Relaxed structures from a DFT study of these cases:
- an O vacancy near the interface of amorphous SiO2 on amorphous InGaZnO4
- an O vacancy with added 2 F near the interface of amorphous SiO2 on amorphous InGaZnO4

They can include metastable forms and reference structures, such as a clean host or a free molecule. Learned potentials proposed many of the starting structures, and made any amorphous part.

A periodic cell (F2Ga20In20O149Si35Zn20, charge +1, net moment 1 μB), relaxed in r2SCAN:
246
Lattice="11 0 0 0 11 0 0 0 26.3236" pbc="T T T"
O 6.893 4.534 0.002
Si 9.347 10.093 0.101
O 7.651 9.973 0.181
O 4.737 10.278 0.187
O 6.731 1.885 0.416
O 9.785 0.553 0.501
Zn 8.85 2.149 0.617
O 4.657 3.749 0.595
Zn 0.481 5.77 0.59
O 1.576 7.459 0.555
Ga 6.308 0.148 0.769
O 2.143 2.507 0.757
O 2.071 10.412 0.845
In 5.446 5.796 0.947
O 9.581 5.994 1.03
O 10.039 9.024 1.143
O 6.702 7.454 1.16
In 8.697 7.564 1.93
Ga 0.922 8.745 1.909
Zn 3.025 3.893 1.971
In 1.888 1.009 2.22
O 9.099 3.203 2.217
O 1.089 4.746 2.228
O 6.093 10.818 2.547
O 4.33 5.426 2.692
Zn 4.609 9.421 2.664
Ga 10.735 3.611 2.898
O 2.693 8.479 2.861
O 10.923 7.531 3.131
O 6.049 2.867 3.188
O 0.736 10.287 3.168
O 3.513 10.953 3.345
O 0.524 2.05 3.449
O 3.201 2.572 3.448
Zn 7.891 2.445 3.47
Zn 3.694 7.021 3.727
O 8.166 8.529 3.688
Ga 5.577 4.53 3.799
O 7.039 5.651 3.919
Zn 0.786 5.959 3.903
In 5.037 1.245 4.01
Zn 7.395 10.267 3.951
O 5.163 8.27 4.229
Ga 2.249 9.857 4.18
O 8.585 0.809 4.286
O 10.394 4.523 4.536
In 10.675 0.589 4.721
O 2.427 6.182 4.93
Zn 6.836 7.409 4.883
In 9.912 8.247 4.867
Ga 2.568 2.263 5.154
In 8.436 4.925 5.341
O 1.808 0.608 5.44
O 6.163 10.991 5.355
O 4.787 4.646 5.465
O 7.295 3.18 5.612
O 2.757 9.033 5.725
O 10.874 9.793 5.81
O 4.272 1.954 5.943
O 8.614 6.908 5.926
Zn 5.019 9.321 5.955
O 0.19 7.007 6.108
F 8.286 9.638 6.186
O 1.873 3.583 6.29
Ga 3.162 5.016 6.288
In 7.88 1.243 6.363
O 10.057 1.818 6.36
Zn 10.873 3.621 6.355
Ga 1.91 7.541 6.435
Ga 5.644 3.552 6.738
O 6.202 7.944 6.92
O 9.436 4.718 7.303
In 2.11 10.537 7.258
O 2.993 6.431 7.44
Ga 9.981 6.567 7.482
Ga 4.589 1.009 7.647
O 4.303 10.19 7.592
O 6.167 1.93 7.669
Zn 10.534 9.468 7.708
O 6.568 4.911 7.753
Ga 7.588 8.82 7.774
O 3.999 3.966 7.903
O 1.492 8.649 8.129
F 7.701 10.867 8.147
O 2.85 1.29 8.317
O 9.263 8.161 8.299
Zn 10.388 1.628 8.352
Zn 5.664 6.659 8.358
O 0.408 0.022 8.47
O 8.538 2.225 8.549
Ga 2.424 3.077 8.453
Ga 7.977 4.015 8.601
O 0.583 3.245 8.744
O 0.312 6.151 8.794
In 2.239 6.976 9.372
Ga 6.942 1.4 9.48
O 4.321 7.661 9.472
O 6.888 8.912 9.532
Ga 10.774 4.641 9.688
In 4.845 9.603 9.734
O 5.164 0.67 9.76
Zn 4.901 4.169 9.781
O 8.929 4.909 9.938
O 6.647 3.252 10.016
Zn 1 9.718 10.044
O 3.191 3.079 10.258
O 6.226 6.072 10.417
O 3.452 5.604 10.544
O 2.887 10.102 10.724
O 10.261 10.294 10.714
In 3.141 1.124 10.812
In 8.416 9.394 10.833
O 7.779 0.732 11.063
O 1.391 8.032 11.088
Ga 7.904 5.901 11.159
O 0.591 4.988 11.305
Ga 4.73 6.768 11.277
O 9.878 2.629 11.378
Ga 10.472 0.895 11.633
Zn 2.454 4.29 11.555
O 8.976 7.318 11.618
O 1.241 1.416 11.835
In 7.857 2.829 11.799
O 4.764 8.508 12.039
In 0.177 6.882 12.334
O 5.741 2.612 12.494
O 7.598 4.771 12.587
Zn 10.864 3.798 12.685
In 2.706 8.957 12.717
O 7.526 9.386 12.735
O 3.61 1.079 12.934
O 4.519 5.783 13.061
Zn 7.88 0.266 13.218
O 9.911 0.053 13.259
O 2.367 4.262 13.449
O 2.165 6.96 13.435
Si 5.071 1.462 13.483
Ga 5.757 9.165 13.537
O 5.929 0.116 13.626
O 10.283 5.476 13.622
Zn 8.511 7.885 13.565
O 10.413 8.405 13.613
In 5.95 4.4 13.833
O 1.333 10.237 13.799
In 1.723 1.479 13.909
O 8.219 2.099 13.877
Si 3.06 5.669 13.902
Si 10.755 9.908 14.078
O 10.885 2.565 14.159
O 6.651 7.776 14.472
O 4.054 9.24 14.5
O 5.117 2.589 14.669
Si 9.429 2.495 14.905
Si 9.778 5.413 15.157
O 9.077 3.99 15.44
O 8.676 6.623 15.366
O 3.438 5.667 15.48
O 6.367 5.295 15.554
O 10.241 10.028 15.613
Si 7.035 6.724 15.666
O 2.387 1.839 15.757
O 0.03 5.614 16.135
Si 4.043 9.637 16.099
O 9.584 1.511 16.168
O 5.316 10.616 16.278
O 2.713 10.391 16.611
O 7.827 10.673 16.594
Si 9.415 10.973 16.636
O 4.397 3.692 16.983
Si 3.6 5.09 16.992
O 4.293 8.369 17.045
Si 2.502 0.951 17.082
O 6.721 7.331 17.123
Si 6.444 0.159 17.289
O 6.275 1.77 17.386
O 2.106 4.9 17.607
Si 0.58 5.441 17.636
Si 4.934 2.518 17.943
Si 5.294 7.436 17.904
O 1.193 1.079 18.014
O 3.758 1.405 18.017
O 4.482 6.044 17.973
O 9.968 10.726 18.124
O 0.543 6.927 18.284
O 10.617 4.457 18.49
O 6.321 10.544 18.779
Si 10.955 0.702 18.963
O 10.066 2.006 19.319
O 5.308 3.119 19.399
O 5.703 8.051 19.351
O 2.554 8.006 19.646
Si 1.081 7.329 19.741
Si 10.358 3.516 19.784
Si 5.778 9.577 19.945
O 0.473 10.989 20.306
O 3.122 4.105 20.445
O 4.245 9.897 20.369
O 0.091 8.386 20.46
O 1.202 5.992 20.632
O 0.68 3.449 20.706
Si 4.695 3.872 20.676
O 9.129 4.074 20.704
O 5.328 5.35 20.9
Si 3.269 8.735 20.913
Si 1.746 4.563 21.131
Si 0.581 9.71 21.274
O 6.637 9.748 21.296
O 4.03 7.595 21.788
O 2.105 9.453 21.773
O 4.937 3.001 22.015
Si 5.035 6.375 22.119
Si 8.818 3.945 22.288
O 7.519 3.026 22.543
O 6.477 6.972 22.492
O 10.711 9.945 22.591
O 1.924 4.689 22.726
Si 6.665 10.354 22.819
O 6.005 0.83 22.881
O 8.906 8.054 22.863
Si 6.079 2.427 23.001
O 10.149 3.396 23.023
O 8.552 5.404 23.01
O 8.239 10.601 23.145
Si 7.881 6.876 23.242
O 4.394 5.511 23.363
Si 9.401 9.52 23.393
Si 2.936 5.028 23.926
O 5.992 9.38 23.9
O 5.761 2.883 24.529
Si 10.576 3.413 24.59
O 0.743 2.321 24.837
O 2.975 3.666 24.821
O 2.391 6.319 24.76
O 7.632 6.919 24.858
O 9.745 9.5 24.967
O 2.854 9.066 25.123
O 3.005 0.899 25.186
O 10.921 4.904 25.186
O 9.142 3.154 25.348
Si 2.246 2.345 25.46
In 8.729 5.253 25.663
Si 2.777 7.55 25.745
In 6.221 8.432 25.665
Si 3.154 10.45 25.954
Si 5.951 3.202 26.102
O 4.334 7.267 26.225

A periodic cell (F2Ga20In20O149Si35Zn20), relaxed in r2SCAN:
246
Lattice="11 0 0 0 11 0 0 0 26.3236" pbc="T T T"
Si 9.292 10.083 0.142
O 7.597 9.951 0.201
O 4.667 10.261 0.247
O 6.679 1.857 0.416
O 9.717 0.548 0.54
O 1.523 7.449 0.544
O 4.61 3.721 0.564
Zn 0.425 5.769 0.609
Zn 8.783 2.152 0.694
O 2.09 2.529 0.725
Ga 6.271 0.125 0.791
O 1.934 10.41 0.781
In 5.4 5.767 0.918
O 9.524 6 1.046
O 6.658 7.425 1.16
O 9.978 9.01 1.174
Ga 0.842 8.729 1.923
Zn 2.941 3.904 1.962
In 8.632 7.554 1.994
In 1.736 1.01 2.146
O 1.014 4.751 2.243
O 8.98 3.189 2.298
Zn 4.59 9.404 2.635
O 6.098 10.841 2.582
O 4.276 5.399 2.652
O 2.589 8.475 2.837
Ga 10.631 3.645 2.92
O 10.821 7.52 3.146
O 3.432 10.952 3.112
O 6.032 2.93 3.158
O 0.655 10.272 3.189
O 0.378 2.029 3.359
O 3.077 2.553 3.392
Zn 3.57 6.984 3.637
Zn 7.841 2.484 3.667
O 8.09 8.635 3.699
In 4.911 1.298 3.755
Ga 5.577 4.591 3.774
O 7.09 5.657 3.86
Zn 0.703 5.97 3.96
O 5.083 8.166 4.106
Ga 2.244 9.913 4.127
Zn 7.206 10.321 4.202
O 8.455 0.823 4.545
O 10.329 4.558 4.554
In 10.657 0.614 4.721
Zn 6.771 7.402 4.787
O 2.377 6.193 4.925
In 9.854 8.307 4.868
Ga 2.598 2.277 5.165
O 1.888 0.575 5.35
O 5.52 10.858 5.294
In 8.394 5.031 5.44
O 4.856 4.824 5.451
O 7.336 3.202 5.648
O 4.453 2.205 5.712
O 2.696 9.03 5.673
O 8.498 7.061 5.933
Zn 4.799 9.018 5.945
O 10.663 9.878 5.878
O 0.152 7.037 6.073
O 1.931 3.638 6.218
F 7.791 9.771 6.242
Ga 3.199 5.061 6.26
O 10.316 1.885 6.378
Zn 10.944 3.722 6.4
Ga 1.871 7.556 6.457
In 8.211 1.428 6.627
Ga 5.641 3.568 6.675
Ga 4.787 0.731 6.916
O 6.064 7.741 6.861
O 9.507 4.84 7.286
In 2.143 10.531 7.287
O 3.033 6.47 7.42
O 6.262 1.599 7.639
Ga 10.094 6.621 7.555
Ga 7.553 8.541 7.628
O 4.299 10.052 7.608
O 6.636 4.917 7.651
O 3.111 1.319 7.803
Zn 10.434 9.659 7.809
O 4.082 3.995 7.866
O 1.479 8.629 8.097
F 8.837 10.899 8.145
Zn 5.548 6.532 8.335
O 9.264 8.137 8.271
Ga 2.566 2.941 8.392
Zn 10.492 1.653 8.478
O 8.673 2.402 8.47
O 0.589 0.075 8.586
Ga 7.975 4.079 8.629
O 0.715 3.258 8.709
O 0.412 6.127 8.8
O 6.9 9.221 9.246
In 2.291 6.982 9.39
Ga 6.579 1.448 9.518
O 4.347 7.626 9.515
Ga 10.84 4.613 9.667
In 4.795 9.605 9.693
Zn 4.838 4.124 9.828
O 6.598 3.301 9.893
O 8.997 4.903 9.938
O 5.04 0.606 10.078
Zn 1.027 9.731 10.122
O 3.188 2.952 10.203
O 6.329 6.15 10.408
O 3.518 5.526 10.555
In 8.374 9.765 10.603
O 7.739 0.8 10.789
O 2.863 10.1 10.814
O 10.339 10.384 10.83
In 3.257 1.098 11.123
O 1.409 7.988 11.074
Ga 7.976 5.883 11.197
O 0.593 4.95 11.322
Ga 4.806 6.714 11.319
O 9.867 2.549 11.392
Zn 2.404 4.205 11.482
O 9.07 7.283 11.593
Ga 10.65 0.924 11.835
In 7.815 2.728 11.752
O 1.356 1.601 12.017
O 4.796 8.473 12.044
In 0.165 6.891 12.334
O 5.787 2.514 12.373
O 7.556 9.507 12.527
Zn 10.635 3.85 12.642
O 7.653 4.677 12.554
In 2.746 8.901 12.75
O 4.61 5.714 13.061
O 3.688 1.141 13.192
O 9.979 0.058 13.387
O 2.504 4.152 13.424
O 2.223 6.848 13.377
Zn 8.544 8.024 13.365
Zn 7.979 0.215 13.455
Ga 5.811 9.234 13.468
Si 5.221 1.559 13.594
O 6.03 0.138 13.686
O 10.263 5.504 13.651
O 10.422 8.394 13.668
O 1.406 10.13 13.765
O 8.278 2.097 13.911
In 6.047 4.253 13.902
Si 3.157 5.606 13.876
In 1.952 2.07 14.041
Si 10.866 9.879 14.137
O 10.897 2.681 14.158
O 6.833 7.906 14.376
O 4.146 9.232 14.502
O 5.267 2.563 14.833
Si 9.475 2.534 14.942
Si 9.777 5.446 15.197
O 9.07 4.016 15.485
O 6.354 5.453 15.472
O 3.437 5.612 15.468
O 8.724 6.652 15.494
Si 7.09 6.837 15.607
O 10.372 10.022 15.687
O 2.153 2.1 16.018
O 0.08 5.6 16.129
Si 4.087 9.729 16.066
O 9.696 1.533 16.187
O 5.404 10.63 16.3
O 2.774 10.578 16.457
O 7.915 10.723 16.569
Si 9.513 10.993 16.652
Si 3.633 5.12 17.005
O 6.665 7.516 17.01
Si 2.516 1.041 17.149
O 4.457 3.754 17.075
O 4.205 8.498 17.097
Si 6.533 0.188 17.292
O 6.368 1.794 17.44
O 2.143 4.96 17.648
Si 0.611 5.477 17.635
Si 5.273 7.543 17.846
O 4.5 6.136 17.928
O 3.837 1.43 18.021
Si 5.013 2.54 17.956
O 1.321 0.956 18.234
O 10.003 10.745 18.164
O 0.55 6.971 18.274
O 10.636 4.509 18.504
O 6.425 10.558 18.785
Si 10.967 0.702 19.043
O 10.096 2.044 19.293
O 5.723 8.081 19.318
O 5.375 3.107 19.439
O 2.571 8.07 19.622
Si 1.113 7.365 19.722
Si 10.365 3.549 19.775
Si 5.828 9.595 19.926
O 3.13 4.067 20.423
O 4.296 9.937 20.354
O 0.321 0.025 20.459
O 0.126 8.395 20.488
O 1.273 6.016 20.59
O 0.672 3.483 20.718
Si 4.704 3.861 20.678
O 9.128 4.083 20.703
O 5.303 5.354 20.907
Si 3.299 8.787 20.886
Si 1.77 4.577 21.101
Si 0.586 9.708 21.334
O 6.667 9.724 21.298
O 2.145 9.52 21.748
O 4.032 7.627 21.766
O 4.915 3.002 22.034
Si 5.018 6.395 22.109
Si 8.803 3.942 22.281
O 7.502 3.025 22.523
O 6.465 6.982 22.483
O 1.93 4.716 22.697
O 10.781 9.836 22.708
Si 6.698 10.346 22.811
O 6.027 0.818 22.855
O 8.894 8.034 22.894
Si 6.072 2.415 22.99
O 10.111 3.381 23.043
O 8.528 5.394 23.008
O 8.279 10.592 23.121
Si 7.857 6.861 23.249
O 4.381 5.546 23.368
Si 9.406 9.488 23.432
Si 2.923 5.037 23.911
O 6.025 9.394 23.915
O 5.752 2.855 24.52
Si 10.539 3.394 24.61
O 0.722 2.31 24.813
O 2.958 3.66 24.783
O 2.357 6.311 24.756
O 7.587 6.888 24.861
O 9.689 9.48 25.014
O 2.83 9.056 25.122
O 2.99 0.896 25.191
O 10.88 4.891 25.198
Si 2.225 2.347 25.436
O 9.123 3.125 25.396
In 8.693 5.235 25.685
Si 2.733 7.541 25.746
In 6.196 8.41 25.668
Si 3.092 10.442 25.964
Si 5.914 3.174 26.093
O 4.292 7.257 26.224
O 6.856 4.506 26.319

A periodic cell (F2Ga20In20O149Si35Zn20), relaxed in r2SCAN:
246
Lattice="11 0 0 0 11 0 0 0 26.3236" pbc="T T T"
Si 9.317 10.069 0.117
O 7.625 9.952 0.165
O 4.726 10.267 0.163
O 6.73 1.874 0.388
O 9.75 0.535 0.499
O 1.528 7.451 0.526
O 4.652 3.723 0.574
Zn 0.457 5.75 0.605
Ga 6.3 0.144 0.75
Zn 8.829 2.142 0.655
O 2.145 2.52 0.75
O 2.033 10.432 0.806
In 5.413 5.773 0.918
O 9.551 5.976 1.022
O 6.672 7.428 1.149
O 9.998 9.005 1.167
Ga 0.857 8.7 1.927
Zn 2.986 3.878 1.999
In 8.66 7.529 1.953
In 1.845 1 2.193
O 1.048 4.74 2.248
O 9.035 3.171 2.267
O 6.118 10.819 2.519
Zn 4.658 9.404 2.646
O 4.298 5.379 2.663
O 2.606 8.435 2.827
Ga 10.679 3.615 2.912
O 10.849 7.498 3.143
O 6.029 2.844 3.183
O 0.697 10.259 3.177
O 3.491 10.917 3.226
O 0.456 2.024 3.383
O 3.158 2.535 3.462
Zn 7.866 2.437 3.586
Zn 3.614 6.977 3.66
O 8.13 8.536 3.68
Ga 5.573 4.516 3.769
O 7.048 5.624 3.89
In 4.994 1.214 3.955
Zn 0.729 5.953 3.966
Zn 7.335 10.264 4.043
O 5.099 8.178 4.116
Ga 2.26 9.837 4.121
O 8.55 0.788 4.437
O 10.348 4.524 4.548
In 10.692 0.591 4.715
Zn 6.777 7.389 4.801
O 2.412 6.154 4.935
In 9.874 8.265 4.88
Ga 2.596 2.239 5.2
O 5.917 10.845 5.251
O 1.844 0.567 5.394
O 4.805 4.63 5.44
In 8.393 4.962 5.408
O 7.336 3.151 5.596
O 2.74 9.014 5.673
O 4.335 1.991 5.94
O 8.57 6.957 5.942
Zn 4.922 9.254 5.898
O 10.738 9.833 5.869
O 0.212 7.005 6.069
F 8.015 9.555 6.185
O 1.894 3.594 6.271
Ga 3.183 4.99 6.255
O 10.237 1.844 6.388
Zn 10.905 3.669 6.373
In 8.115 1.344 6.506
Ga 1.938 7.532 6.458
Ga 5.644 3.472 6.7
O 6.066 7.796 6.804
In 2.053 10.497 7.25
O 9.482 4.774 7.301
O 3.159 6.438 7.408
Ga 10.074 6.584 7.496
Ga 4.579 0.934 7.611
O 6.247 1.739 7.608
O 6.57 4.898 7.631
O 4.246 10.123 7.585
Ga 7.54 8.506 7.668
Zn 10.276 9.665 7.758
O 4.042 3.954 7.91
Zn 5.262 6.525 8.068
O 1.546 8.588 8.092
F 8.621 10.886 8.084
O 2.83 1.297 8.164
O 9.257 8.088 8.286
Zn 10.427 1.642 8.451
O 8.567 2.338 8.482
Ga 2.468 3.049 8.489
O 0.446 10.998 8.536
Ga 7.952 4.097 8.614
O 0.426 6.109 8.749
O 0.624 3.247 8.781
O 6.902 9.154 9.304
Ga 6.845 1.487 9.438
In 2.271 7.009 9.397
O 4.357 7.628 9.482
O 5.079 0.701 9.693
Ga 10.788 4.657 9.672
In 4.815 9.599 9.682
O 6.651 3.309 9.928
Zn 4.904 4.193 9.872
O 8.956 4.954 9.925
Zn 1.002 9.752 10.081
O 3.212 3.055 10.271
O 6.236 6.009 10.503
O 3.43 5.602 10.575
In 8.364 9.641 10.712
O 2.901 10.13 10.742
O 10.307 10.359 10.832
O 7.707 0.719 10.869
In 3.238 1.137 10.983
O 1.382 8.045 11.082
Ga 7.915 5.857 11.23
O 0.541 4.992 11.327
Ga 4.761 6.734 11.318
O 9.808 2.556 11.39
Zn 2.369 4.274 11.522
O 8.981 7.305 11.61
Ga 10.594 0.924 11.805
In 7.771 2.708 11.804
O 1.314 1.58 11.934
O 4.769 8.5 12.025
O 5.738 2.509 12.342
In 0.141 6.922 12.338
Zn 10.585 3.866 12.63
O 7.654 4.661 12.617
O 7.537 9.473 12.632
In 2.719 8.938 12.734
O 3.641 1.116 13.072
O 4.554 5.72 13.077
O 9.94 0.07 13.376
O 2.184 6.877 13.382
Zn 7.933 0.212 13.49
Si 5.15 1.547 13.545
O 2.437 4.174 13.453
Zn 8.508 7.962 13.457
Ga 5.773 9.218 13.49
O 5.968 0.136 13.658
O 10.247 5.523 13.65
O 10.392 8.41 13.665
O 1.373 10.165 13.745
In 5.974 4.247 13.894
Si 3.103 5.626 13.894
In 1.91 2.029 13.965
O 8.228 2.089 13.951
O 10.86 2.671 14.124
Si 10.833 9.899 14.123
O 6.731 7.841 14.392
O 4.101 9.225 14.496
O 5.15 2.55 14.785
Si 9.455 2.534 14.942
Si 9.755 5.452 15.192
O 9.07 4.018 15.49
O 6.332 5.383 15.503
O 3.397 5.647 15.484
O 8.675 6.651 15.451
Si 7.032 6.787 15.617
O 10.354 10.034 15.678
O 2.137 2.054 15.941
O 0.041 5.637 16.139
Si 4.06 9.708 16.065
O 9.691 1.542 16.192
O 5.384 10.604 16.281
O 2.746 10.546 16.468
O 7.896 10.731 16.539
Si 9.495 0.001 16.646
Si 3.597 5.121 17.009
O 6.644 7.461 17.031
Si 2.485 1.032 17.108
O 4.423 3.755 17.052
O 4.194 8.474 17.087
Si 6.509 0.184 17.265
O 6.331 1.79 17.396
O 2.106 4.936 17.643
Si 0.584 5.482 17.64
Si 4.98 2.537 17.926
Si 5.249 7.522 17.86
O 3.802 1.43 17.986
O 4.458 6.125 17.953
O 1.28 0.982 18.183
O 9.971 10.751 18.162
O 0.555 6.973 18.285
O 10.605 4.517 18.504
O 6.413 10.559 18.761
Si 10.951 0.707 19.028
O 10.081 2.046 19.303
O 5.71 8.085 19.319
O 5.36 3.097 19.407
O 2.583 8.075 19.623
Si 1.129 7.363 19.73
Si 10.355 3.553 19.778
Si 5.83 9.602 19.916
O 0.345 0.021 20.427
O 3.131 4.039 20.422
O 4.304 9.947 20.358
O 0.139 8.39 20.493
O 1.299 6.015 20.596
O 0.671 3.488 20.705
Si 4.709 3.851 20.66
O 9.128 4.093 20.715
O 5.293 5.35 20.88
Si 3.312 8.792 20.889
Si 1.778 4.567 21.102
Si 0.599 9.714 21.323
O 6.688 9.74 21.274
O 2.155 9.524 21.748
O 4.051 7.631 21.763
O 4.951 2.995 22.011
Si 5.03 6.388 22.091
Si 8.824 3.938 22.296
O 6.49 6.954 22.448
O 7.531 3.011 22.54
O 1.944 4.696 22.698
O 10.785 9.855 22.689
Si 6.709 10.338 22.799
O 6.042 0.812 22.863
O 8.913 8.025 22.867
Si 6.091 2.41 22.988
O 10.149 3.383 23.036
O 8.547 5.386 23.04
O 8.287 10.58 23.128
Si 7.869 6.864 23.241
O 4.395 5.54 23.351
Si 9.421 9.478 23.419
Si 2.937 5.045 23.908
O 6.032 9.359 23.873
O 5.756 2.864 24.51
Si 10.577 3.402 24.604
O 2.375 6.334 24.728
O 0.754 2.319 24.835
O 2.975 3.685 24.807
O 7.598 6.91 24.849
O 9.721 9.447 24.998
O 2.836 9.069 25.112
O 3.02 0.914 25.175
O 10.918 4.899 25.185
O 9.154 3.137 25.375
Si 2.26 2.358 25.454
In 8.716 5.244 25.645
Si 2.743 7.554 25.733
In 6.195 8.426 25.66
Si 3.138 10.457 25.942
Si 5.947 3.187 26.081
O 4.297 7.262 26.223
O 6.88 4.526 26.294

A periodic cell (F2Ga20In20O149Si35Zn20), relaxed in HSE06:
246
Lattice="11 0 0 0 11 0 0 0 26.3236" pbc="T T T"
Si 9.279 10.086 0.118
O 7.586 9.954 0.204
O 4.661 10.3 0.202
O 6.663 1.867 0.417
O 9.701 0.554 0.477
O 4.608 3.741 0.548
O 1.542 7.466 0.549
Zn 0.417 5.796 0.601
Zn 8.776 2.158 0.657
O 2.1 2.514 0.715
Ga 6.25 0.13 0.775
O 1.952 10.418 0.78
In 5.393 5.775 0.908
O 9.517 6.031 1.041
O 6.677 7.41 1.114
O 9.981 9.035 1.158
Ga 0.866 8.746 1.921
Zn 2.944 3.896 1.955
In 8.633 7.595 1.955
In 1.753 1.008 2.145
O 1.008 4.746 2.221
O 8.995 3.174 2.278
O 4.291 5.407 2.646
O 6.077 10.843 2.57
Zn 4.583 9.415 2.685
O 2.619 8.491 2.848
Ga 10.641 3.632 2.901
O 10.851 7.538 3.129
O 3.425 10.967 3.136
O 6.017 2.924 3.174
O 0.671 10.278 3.178
O 0.371 2.009 3.333
O 3.069 2.552 3.394
Zn 7.835 2.489 3.636
Zn 3.584 6.988 3.654
O 8.105 8.643 3.663
In 4.904 1.301 3.763
Ga 5.567 4.588 3.783
O 7.077 5.637 3.86
Zn 0.713 5.97 3.934
O 5.102 8.163 4.138
Ga 2.237 9.921 4.141
Zn 7.215 10.334 4.179
O 8.448 0.844 4.543
O 10.337 4.553 4.526
In 10.652 0.622 4.71
Zn 6.803 7.399 4.776
In 9.858 8.296 4.836
O 2.374 6.202 4.926
Ga 2.596 2.274 5.168
O 5.513 10.87 5.291
O 1.874 0.578 5.355
In 8.415 5.022 5.401
O 4.836 4.821 5.455
O 7.327 3.228 5.648
O 4.445 2.211 5.707
O 2.692 9.039 5.683
O 10.645 9.878 5.83
O 8.52 7.032 5.86
Zn 4.817 9.018 5.966
O 0.153 7.061 6.069
O 1.923 3.645 6.194
F 7.769 9.726 6.191
Ga 3.182 5.064 6.263
O 10.309 1.898 6.353
Zn 10.944 3.733 6.381
Ga 1.866 7.566 6.462
In 8.205 1.479 6.609
Ga 5.628 3.583 6.679
Ga 4.781 0.743 6.904
O 6.092 7.759 6.918
O 9.502 4.852 7.265
In 2.139 10.534 7.29
O 2.999 6.463 7.427
Ga 10.079 6.629 7.528
O 6.247 1.618 7.634
O 4.298 10.071 7.611
O 6.608 4.901 7.687
Ga 7.542 8.62 7.667
O 3.093 1.322 7.78
Zn 10.413 9.675 7.759
O 4.057 3.984 7.868
O 1.493 8.642 8.106
F 8.79 10.901 8.062
O 9.25 8.148 8.226
O 8.68 2.415 8.445
Ga 2.56 2.93 8.408
Zn 5.598 6.555 8.385
Zn 10.499 1.667 8.45
O 0.564 0.065 8.567
Ga 7.963 4.072 8.633
O 0.717 3.271 8.71
O 0.394 6.153 8.795
O 6.897 9.262 9.29
In 2.286 6.991 9.388
Ga 6.527 1.461 9.512
O 4.337 7.641 9.536
Ga 10.838 4.638 9.651
In 4.769 9.617 9.684
Zn 4.819 4.111 9.815
O 6.587 3.299 9.903
O 8.994 4.892 9.931
O 5.004 0.607 10.08
Zn 1.008 9.72 10.125
O 3.171 2.933 10.219
O 6.338 6.179 10.423
O 3.524 5.53 10.549
In 8.347 9.83 10.649
O 7.711 0.824 10.749
O 2.848 10.1 10.834
O 10.323 10.398 10.84
O 1.403 7.971 11.084
In 3.245 1.09 11.159
Ga 7.98 5.858 11.201
O 0.581 4.94 11.316
Ga 4.803 6.715 11.324
O 9.853 2.512 11.436
Zn 2.401 4.221 11.48
O 9.078 7.235 11.63
In 7.81 2.694 11.765
Ga 10.655 0.907 11.886
O 1.359 1.579 12.061
O 4.786 8.459 12.075
In 0.161 6.877 12.345
O 5.8 2.492 12.384
O 7.646 4.643 12.543
Zn 10.626 3.836 12.645
O 7.565 9.519 12.563
In 2.744 8.88 12.759
O 4.613 5.695 13.06
O 3.694 1.161 13.212
O 9.989 0.023 13.423
O 2.511 4.15 13.426
O 2.235 6.835 13.378
Zn 8.548 8.01 13.37
Ga 5.81 9.223 13.488
Zn 7.986 0.193 13.58
Si 5.232 1.556 13.608
O 6.026 0.131 13.71
O 10.28 5.484 13.666
O 10.426 8.369 13.688
O 1.412 10.079 13.787
O 8.3 2.083 13.943
In 6.054 4.25 13.898
Si 3.167 5.598 13.88
In 1.967 2.096 14.065
O 10.911 2.674 14.171
Si 10.876 9.844 14.167
O 6.844 7.904 14.396
O 4.156 9.228 14.518
O 5.29 2.57 14.833
Si 9.499 2.523 14.964
Si 9.794 5.433 15.209
O 9.1 4.002 15.511
O 6.37 5.446 15.457
O 3.448 5.601 15.469
O 8.736 6.633 15.494
Si 7.107 6.824 15.612
O 10.374 9.993 15.713
O 2.146 2.053 16.035
O 0.091 5.609 16.139
Si 4.106 9.714 16.08
O 9.73 1.514 16.198
O 5.416 10.622 16.32
O 2.793 10.547 16.486
O 7.924 10.741 16.569
Si 9.526 10.981 16.669
Si 3.641 5.119 17.008
O 6.694 7.486 17.024
O 4.443 3.742 17.082
O 4.24 8.477 17.097
Si 2.521 1.008 17.169
Si 6.541 0.19 17.305
O 6.362 1.791 17.458
Si 0.618 5.486 17.644
O 2.152 4.981 17.651
O 4.522 6.124 17.925
Si 5.302 7.525 17.851
O 3.837 1.42 18.034
Si 5.003 2.534 17.967
O 10.001 10.733 18.181
O 1.336 0.903 18.257
O 0.544 6.976 18.285
O 10.651 4.508 18.504
O 6.449 10.55 18.791
Si 10.973 0.684 19.057
O 10.124 2.04 19.276
O 5.747 8.075 19.317
O 5.359 3.108 19.445
O 2.566 8.076 19.619
Si 1.114 7.367 19.729
Si 10.372 3.543 19.766
Si 5.842 9.588 19.923
O 4.308 9.926 20.337
O 0.3 0.021 20.482
O 3.122 4.054 20.457
O 0.134 8.393 20.502
O 1.284 6.017 20.587
O 0.664 3.492 20.724
Si 4.697 3.855 20.69
O 9.118 4.054 20.675
O 5.292 5.348 20.909
Si 3.303 8.79 20.875
Si 1.76 4.581 21.114
Si 0.594 9.705 21.346
O 6.67 9.729 21.295
O 2.158 9.534 21.738
O 4.027 7.627 21.753
O 4.925 2.992 22.036
Si 5.004 6.393 22.103
Si 8.798 3.941 22.254
O 7.505 3.022 22.518
O 6.445 6.981 22.486
O 1.903 4.736 22.707
O 10.804 9.81 22.729
Si 6.72 10.352 22.802
O 6.044 0.817 22.863
O 8.523 5.405 22.932
O 8.88 8.037 22.858
Si 6.082 2.413 22.991
O 10.103 3.398 23.031
O 8.303 10.599 23.084
Si 7.856 6.856 23.213
O 4.356 5.55 23.355
Si 9.406 9.477 23.413
Si 2.907 5.044 23.913
O 6.067 9.398 23.911
O 5.762 2.859 24.517
Si 10.524 3.43 24.596
O 0.699 2.345 24.819
O 2.943 3.663 24.775
O 2.36 6.314 24.772
O 7.605 6.873 24.825
O 9.647 9.451 24.999
O 2.825 9.063 25.114
O 2.949 0.898 25.158
O 10.853 4.923 25.185
Si 2.207 2.351 25.425
O 9.111 3.165 25.381
In 6.223 8.4 25.643
In 8.683 5.253 25.699
Si 2.743 7.554 25.744
Si 3.088 10.456 25.945
Si 5.912 3.185 26.088
O 4.303 7.27 26.21
O 6.848 4.517 26.318
